Relaxed structures from a DFT study of Hf on Si's site in Si (Fd-3m)

They can include metastable forms, forms that only their symmetry keeps from distorting, and reference structures, such as a clean host or a free molecule. Many lattices were held, and may come from another functional. Learned potentials proposed many of the starting structures, and made any amorphous part.

A supercell with the defect (1 Hf and 215 Si atoms), relaxed in r2SCAN:
216
Lattice="16.3327 0 0 0 0 16.3327 0 -16.3327 0" pbc="T T T"
Si 0.681 -15.651 0.683
Si 11.565 -15.652 0.684
Si 6.133 -15.649 0.69
Si 3.404 -12.929 0.681
Si 8.847 -12.928 0.68
Si 14.29 -12.927 0.684
Si 0.683 -10.199 0.69
Si 6.125 -10.208 0.681
Si 11.567 -10.208 0.68
Si 3.404 -7.486 0.68
Si 8.846 -7.486 0.681
Si 14.289 -7.493 0.688
Si 0.681 -4.767 0.684
Si 6.124 -4.766 0.68
Si 11.567 -4.766 0.681
Si 3.405 -2.043 0.684
Si 8.839 -2.044 0.688
Si 14.29 -2.043 0.683
Si 4.765 -14.288 2.042
Si 10.207 -14.288 2.041
Si 15.652 -14.289 2.041
Si 2.044 -11.568 2.042
Si 7.486 -11.568 2.042
Si 12.928 -11.567 2.042
Si 4.764 -8.847 2.042
Si 10.207 -8.847 2.041
Si 15.652 -8.846 2.04
Si 2.044 -6.126 2.041
Si 7.486 -6.125 2.041
Si 12.928 -6.126 2.041
Si 4.765 -3.405 2.042
Si 10.207 -3.405 2.041
Si 15.652 -3.404 2.041
Si 2.043 -0.68 2.041
Si 7.487 -0.681 2.041
Si 12.929 -0.68 2.041
Si 3.405 -15.652 3.401
Si 14.289 -15.651 3.401
Si 8.837 -15.649 3.394
Si 0.681 -12.928 3.4
Si 6.124 -12.929 3.404
Si 11.567 -12.929 3.403
Si 3.404 -10.209 3.404
Si 8.846 -10.208 3.403
Si 14.288 -10.199 3.394
Si 0.683 -7.495 3.394
Si 6.125 -7.486 3.403
Si 11.567 -7.486 3.403
Si 3.404 -4.766 3.403
Si 8.847 -4.766 3.403
Si 14.29 -4.767 3.399
Si 0.682 -2.043 3.401
Si 6.133 -2.044 3.394
Si 11.566 -2.043 3.4
Si 15.654 -11.549 4.744
Si 15.65 -6.144 4.743
Si 4.783 -0.678 4.744
Si 10.188 -0.683 4.743
Si 2.042 -14.291 4.762
Si 7.485 -14.288 4.762
Si 12.929 -14.29 4.761
Si 4.763 -11.569 4.764
Si 10.207 -11.568 4.763
Si 2.044 -8.847 4.762
Si 7.486 -8.847 4.763
Si 12.928 -8.847 4.762
Si 4.764 -6.125 4.763
Si 10.208 -6.124 4.763
Si 2.043 -3.404 4.761
Si 7.486 -3.405 4.762
Si 12.929 -3.404 4.76
Si 15.652 -0.681 4.758
Si 0.678 -15.654 6.119
Si 6.127 -15.652 6.123
Si 11.538 -15.654 6.094
Si 3.401 -12.931 6.126
Si 8.846 -12.929 6.123
Si 14.292 -12.9 6.095
Si 0.681 -10.206 6.123
Si 6.124 -10.209 6.123
Si 11.567 -10.208 6.123
Si 3.404 -7.487 6.123
Si 8.847 -7.486 6.123
Si 14.289 -7.489 6.122
Si 0.679 -4.795 6.094
Si 6.125 -4.765 6.123
Si 11.569 -4.764 6.126
Si 3.432 -2.04 6.095
Si 8.844 -2.043 6.122
Si 14.291 -2.042 6.117
Si 15.654 -14.25 7.445
Si 15.646 -3.446 7.443
Si 2.082 -0.679 7.445
Si 12.887 -0.687 7.443
Si 4.766 -14.291 7.485
Si 10.205 -14.29 7.484
Si 2.042 -11.567 7.485
Si 7.486 -11.568 7.483
Si 12.929 -11.566 7.484
Si 4.765 -8.847 7.483
Si 10.207 -8.847 7.483
Si 15.652 -8.847 7.484
Si 2.043 -6.128 7.484
Si 7.486 -6.126 7.483
Si 12.929 -6.128 7.485
Si 4.767 -3.404 7.484
Si 10.205 -3.404 7.485
Si 7.486 -0.68 7.484
Si 14.148 -15.518 8.713
Si 0.814 -2.185 8.713
Si 3.408 -15.654 8.849
Si 8.844 -15.651 8.846
Si 0.679 -12.924 8.849
Si 6.127 -12.928 8.846
Si 11.538 -12.9 8.849
Si 3.405 -10.206 8.846
Si 8.837 -10.199 8.844
Si 14.289 -10.206 8.846
Si 0.681 -7.488 8.846
Si 6.133 -7.496 8.844
Si 11.566 -7.489 8.846
Si 3.433 -4.795 8.849
Si 8.844 -4.767 8.846
Si 14.289 -4.771 8.848
Si 6.127 -2.044 8.846
Si 11.562 -2.043 8.848
Si 2.082 -14.25 10.206
Si 7.486 -14.289 10.208
Si 12.887 -14.248 10.215
Si 15.652 -11.563 10.208
Si 4.784 -11.549 10.206
Si 10.188 -11.549 10.21
Si 2.043 -8.847 10.208
Si 7.487 -8.846 10.208
Si 12.929 -8.846 10.208
Si 4.784 -6.145 10.21
Si 10.191 -6.142 10.206
Si 15.653 -6.129 10.208
Si 2.085 -3.446 10.215
Si 7.486 -3.404 10.208
Si 12.893 -3.44 10.207
Si 4.77 -0.681 10.208
Si 10.204 -0.68 10.208
Hf 15.671 -0.662 10.189
Si 6.127 -15.651 11.571
Si 11.562 -15.653 11.571
Si 3.432 -12.9 11.568
Si 8.844 -12.927 11.571
Si 14.291 -12.922 11.569
Si 0.682 -10.206 11.571
Si 6.134 -10.199 11.572
Si 11.566 -10.205 11.571
Si 3.405 -7.489 11.571
Si 8.839 -7.493 11.572
Si 14.29 -7.488 11.57
Si 0.679 -4.771 11.571
Si 6.128 -4.767 11.571
Si 11.542 -4.791 11.568
Si 3.411 -2.042 11.569
Si 8.845 -2.043 11.57
Si 0.814 -15.519 11.712
Si 14.174 -2.159 11.687
Si 4.767 -14.29 12.931
Si 10.205 -14.29 12.931
Si 2.043 -11.566 12.931
Si 7.486 -11.567 12.932
Si 12.929 -11.565 12.931
Si 4.765 -8.847 12.932
Si 10.207 -8.846 12.932
Si 15.652 -8.846 12.932
Si 2.043 -6.128 12.931
Si 7.487 -6.126 12.932
Si 12.929 -6.127 12.931
Si 4.767 -3.404 12.931
Si 10.205 -3.404 12.931
Si 7.486 -0.68 12.932
Si 15.645 -14.248 12.973
Si 15.654 -3.44 12.967
Si 2.085 -0.687 12.973
Si 12.893 -0.679 12.967
Si 3.433 -15.654 14.322
Si 8.844 -15.652 14.295
Si 14.289 -15.654 14.298
Si 0.679 -12.9 14.322
Si 6.125 -12.929 14.293
Si 11.569 -12.931 14.291
Si 3.404 -10.208 14.293
Si 8.847 -10.208 14.293
Si 14.29 -10.205 14.294
Si 0.681 -7.489 14.295
Si 6.124 -7.486 14.293
Si 11.567 -7.487 14.293
Si 3.402 -4.764 14.291
Si 8.846 -4.766 14.293
Si 14.292 -4.791 14.318
Si 0.679 -2.043 14.298
Si 6.128 -2.043 14.295
Si 11.542 -2.041 14.318
Si 2.043 -14.29 15.655
Si 7.486 -14.288 15.653
Si 12.929 -14.29 15.656
Si 4.764 -11.569 15.653
Si 10.208 -11.569 15.652
Si 15.65 -11.549 15.672
Si 2.044 -8.847 15.653
Si 7.486 -8.847 15.653
Si 12.928 -8.846 15.653
Si 4.764 -6.124 15.652
Si 10.208 -6.125 15.652
Si 15.654 -6.142 15.669
Si 2.043 -3.404 15.656
Si 7.487 -3.405 15.653
Si 12.929 -3.404 15.655
Si 4.784 -0.683 15.672
Si 10.191 -0.679 15.669
Si 15.653 -0.68 15.656
